Relaxed crystal structures

NaGa(BO3)F (P-6), relaxed in r2SCAN+rVV10:
{"group": "P-6", "cell": {"a": 4.866, "c": 3.909}, "sites": [["Na", "1b", 0, 0, 0.5], ["Ga", "1c", "1/3", "2/3", 0], ["B", "1e", "2/3", "1/3", 0], ["O", "3j", 0.3731, 0.0646, 0], ["F", "1d", "1/3", "2/3", 0.5]]}

GaPO3ClF (P3), relaxed in r2SCAN+rVV10:
{"group": "P3", "cell": {"a": 5.011, "c": 6.082}, "sites": [["Ga", "1b", "1/3", "2/3", 0.521], ["Cl", "1b", "1/3", "2/3", 0.8682], ["P", "1c", "2/3", "1/3", 0.3312], ["F", "1c", "2/3", "1/3", 0.0794], ["O", "3d", 0.3919, 0.3621, 0.4007]]}

GaCCl6F (P-1), relaxed in r2SCAN+rVV10:
{"group": "P-1", "cell": {"a": 6.302, "b": 7.952, "c": 9.983, "alpha": 86.88, "beta": 67.23, "gamma": 83.64}, "sites": [["Ga", "2i", 0.0095, 0.0006, 0.1602], ["Cl", "2i", 0.8933, 0.1999, 0.0176], ["Cl", "2i", 0.3052, 0.0752, 0.1821], ["Cl", "2i", 0.721, 0.9417, 0.3458], ["C", "2i", 0.6545, 0.4412, 0.6988], ["F", "2i", 0.7043, 0.3165, 0.6031], ["Cl", "2i", 0.539, 0.6243, 0.6334], ["Cl", "2i", 0.9151, 0.4782, 0.7164], ["Cl", "2i", 0.4513, 0.3751, 0.8672]]}

GaSO3Cl2F (P-1), relaxed in r2SCAN+rVV10:
{"group": "P-1", "cell": {"a": 4.818, "b": 8.325, "c": 8.313, "alpha": 77.49, "beta": 76.62, "gamma": 75.24}, "sites": [["Ga", "2i", 0.0292, 0.2227, 0.753], ["Cl", "2i", 0.1835, 0.4154, 0.8068], ["Cl", "2i", 0.8561, 0.2278, 0.5417], ["O", "2i", 0.7587, 0.1454, 0.9512], ["O", "2i", 0.6749, 0.9869, 0.2286], ["O", "2i", 0.4864, 0.2897, 0.1866], ["S", "2i", 0.7027, 0.1542, 0.1316], ["F", "2i", 0.0015, 0.173, 0.1588]]}

GaSO3Cl2F (P-1), relaxed in r2SCAN+rVV10:
{"group": "P-1", "cell": {"a": 4.956, "b": 7.929, "c": 8.382, "alpha": 73.8, "beta": 92.78, "gamma": 72.72}, "sites": [["Ga", "2i", -0.0957, 0.2332, 0.7229], ["Cl", "2i", 0.0531, 0.4519, 0.7341], ["Cl", "2i", 0.6507, 0.2129, 0.5247], ["O", "2i", 0.7263, 0.158, 0.9204], ["O", "2i", 0.764, 0.9902, 0.2109], ["O", "2i", 0.4975, 0.3192, 0.1132], ["S", "2i", 0.7222, 0.1745, 0.0912], ["F", "2i", 0.0082, 0.2098, 0.1275]]}

GaSO3Cl2F (P-1), relaxed in r2SCAN0:
{"group": "P-1", "cell": {"a": 5.427, "b": 8.131, "c": 8.623, "alpha": 71.53, "beta": 91.73, "gamma": 70.8}, "sites": [["Ga", "2i", -0.1026, 0.232, 0.7256], ["Cl", "2i", 0.0261, 0.4468, 0.7293], ["Cl", "2i", 0.6622, 0.223, 0.5333], ["O", "2i", 0.7412, 0.1577, 0.9211], ["O", "2i", 0.7941, 0.9898, 0.2089], ["O", "2i", 0.4807, 0.3015, 0.0982], ["S", "2i", 0.7169, 0.1746, 0.0842], ["F", "2i", -0.058, 0.2393, 0.115]]}

CsGaSO3Cl3F (P1), relaxed in r2SCAN+rVV10:
{"group": "P1", "cell": {"a": 7.303, "b": 5.99, "c": 7.043, "alpha": 114.53, "beta": 78.75, "gamma": 122.69}, "sites": [["Cs", "1a", 0.433, 0.867, 0.51], ["Ga", "1a", -0.0672, -0.1309, 0.1395], ["Cl", "1a", 0.2289, -0.1353, 0.0446], ["Cl", "1a", -0.0493, 0.2747, 0.2296], ["Cl", "1a", 0.62, 0.5326, -0.0133], ["O", "1a", -0.1161, -0.1657, 0.4118], ["S", "1a", 0.005, 0.0793, 0.6078], ["F", "1a", 0.017, -0.0942, 0.7209], ["O", "1a", 0.2276, 0.2664, 0.5768], ["O", "1a", 0.8775, 0.1948, 0.737]]}

GaSO3Cl2F (Cm), relaxed in r2SCAN+rVV10:
{"group": "Cm", "cell": {"a": 12.197, "b": 5.308, "c": 4.901, "beta": 92.04}, "sites": [["Ga", "2a", 0, 0, 0], ["S", "2a", 0.453, 0, 0.6614], ["Cl", "2a", 0.1471, 0, 0.2363], ["Cl", "2a", 0.8415, 0, 0.1588], ["O", "2a", 0.3392, 0, 0.6976], ["O", "4b", 0.0153, 0.2747, 0.7464], ["F", "2a", 0.474, 0, 0.3487]]}

GaSO3Cl2F (P1), relaxed in r2SCAN+rVV10:
{"group": "P1", "cell": {"a": 4.775, "b": 5.431, "c": 6.648, "alpha": 66.61, "beta": 86.7, "gamma": 88.69}, "sites": [["Ga", "1a", 0, 0, 0], ["S", "1a", 0.4957, 0.662, 0.9452], ["Cl", "1a", 0.0712, 0.9889, 0.3121], ["Cl", "1a", 0.0867, 0.3075, 0.6871], ["O", "1a", 0.1914, 0.6847, 0.9794], ["O", "1a", 0.5999, 0.3977, 0.0214], ["O", "1a", 0.633, 0.8521, 0.0158], ["F", "1a", 0.5472, 0.7886, 0.6928]]}
